Relaxed structures from a DFT study of the aqueous cleavage of the Ge-H bond of GeH2(GeH3)-H (a cluster model of germanium) by OH⁻; 3 further explicit waters

They can include metastable forms and fragments. Learned potentials proposed many of the starting structures.

The reactants' complex (2 Ge, 13 H and 4 O atoms, charge -1, singlet), relaxed in B3LYP-D4 in a continuum of water:
19
pbc="F F F"
Ge 0.66 -2.597 0.256
Ge 1.964 -0.55 0.11
H 3.47 -0.88 0.2
O -1.678 0.289 1.757
O 0.72 3.22 0.134
O -1.403 -0.13 -2.177
O -1.385 1.764 -0.38
H 0.898 -3.3 1.609
H 1.054 -3.573 -0.872
H -0.851 -2.306 0.128
H 1.615 0.408 1.266
H 1.709 0.175 -1.224
H -1.577 0.863 0.922
H 1.345 2.593 0.526
H -0.105 2.66 -0.071
H -1.539 -0.618 1.446
H -1.321 -0.947 -1.664
H -1.403 0.611 -1.48
H -2.171 2.319 -0.484

The products' complex (2 Ge, 13 H and 4 O atoms, charge -1, singlet), relaxed in B3LYP-D4 in a continuum of water:
19
pbc="F F F"
Ge -2.048 -1.589 0.155
Ge -0.769 0.18 1.258
H 1.599 -2.03 0.275
O 0.375 0.926 0.121
O -0.136 3.386 -0.577
O 2.906 0.767 0.739
O 0.424 -0.176 -2.252
H -1.159 -2.797 -0.214
H -3.194 -2.113 1.052
H -2.685 -1.071 -1.156
H 0.006 -0.401 2.474
H -1.743 1.265 1.796
H 2.118 -2.506 0.564
H -0.667 3.318 -1.384
H 0.042 2.424 -0.305
H 3.114 -0.177 0.699
H 1.917 0.814 0.514
H 0.383 0.239 -1.327
H -0.484 -0.46 -2.431

An intermediate (2 Ge, 13 H and 4 O atoms, charge -1, singlet), relaxed in B3LYP-D4 in a continuum of water:
19
pbc="F F F"
Ge 2.213 -0.171 0.008
Ge 0.781 0.334 -1.9
H -1.874 0.863 0.416
O -1.19 -0.922 2.011
O -0.967 -2.645 -0.218
O -0.931 -0.22 -1.591
O -0.369 2.818 0.817
H 1.789 0.631 1.254
H 3.673 0.199 -0.331
H 2.155 -1.672 0.349
H 0.737 1.844 -2.223
H 1.181 -0.46 -3.159
H -1.947 -1.056 2.602
H -0.945 -1.873 -0.83
H -1.049 -2.203 0.655
H -1.323 0.252 -0.781
H -1.482 -0.175 1.394
H 0.516 2.427 0.874
H -0.968 2.026 0.654
